Relaxed surfaces of TiMo2C2 (R-3m)

Miller indices refer to the conventional cell with roughly a = 3.0 Å, c = 21.6 Å. A slab's termination, or an adsorbate's site, needn't be the most stable one. Unless it was free, the lattice is the bulk crystal's, which may come from another functional.

A (01-15) slab (12 C, 12 Mo and 6 Ti atoms), relaxed in r2SCAN:
30
Lattice="3.0161 0 0 1.508 8.4762 0 0 0 26.3567" pbc="T T F"
C 3.018 4.766 7.45
C 3.017 1.629 7.554
Ti 1.51 3.216 7.648
Mo 1.509 6.164 7.668
Mo 1.51 0.252 7.842
C 1.51 3.323 9.726
Mo 3.018 4.777 9.676
Ti 3.017 1.814 9.846
C 1.509 0.263 9.854
Mo 1.508 7.25 9.99
Mo 1.509 3.431 11.841
Ti 1.509 0.428 12.039
C 3.017 1.979 11.971
C 1.508 7.351 12.145
Mo 3.016 5.924 12.267
Mo 3.017 2.064 14.09
C 1.508 0.638 14.212
Ti 1.508 7.561 14.317
C 3.015 6.01 14.386
Mo 1.507 4.558 14.516
Mo 1.508 0.739 16.367
Ti 3.015 6.175 16.511
C 1.507 7.726 16.502
C 1.507 4.666 16.63
Mo 3.014 3.212 16.681
Mo 1.506 7.737 18.515
Mo 1.507 1.825 18.689
Ti 1.506 4.773 18.709
C 3.015 6.36 18.803
C 3.014 3.223 18.906

A (01-18) slab (12 C, 12 Mo and 6 Ti atoms), relaxed in r2SCAN:
30
Lattice="3.0161 0 0 0 10.0702 0 0 0 25.034" pbc="T T F"
Mo 0 3.574 7.491
C 1.508 4.945 7.494
Ti 0 6.487 7.917
C 1.508 8.027 8.025
Mo 0 9.35 8.511
Mo 1.508 1.643 9.192
C 0 3.147 9.436
Ti 1.508 4.673 9.755
C 0 6.159 9.978
Mo 1.508 7.578 10.227
Mo 0 9.957 11.047
C 1.508 1.333 11.267
Ti 0 2.83 11.56
C 1.508 4.356 11.848
Mo 0 5.772 12.083
Mo 1.508 8.179 12.951
C 0 9.595 13.186
Ti 1.508 1.05 13.474
C 0 2.548 13.767
Mo 1.508 3.994 13.987
Mo 0 6.373 14.807
C 1.508 7.792 15.056
Ti 0 9.278 15.279
C 1.508 0.734 15.598
Mo 0 2.238 15.842
Mo 1.508 4.601 16.523
C 0 5.924 17.009
Ti 1.508 7.464 17.117
Mo 1.508 0.306 17.543
C 0 9.006 17.54
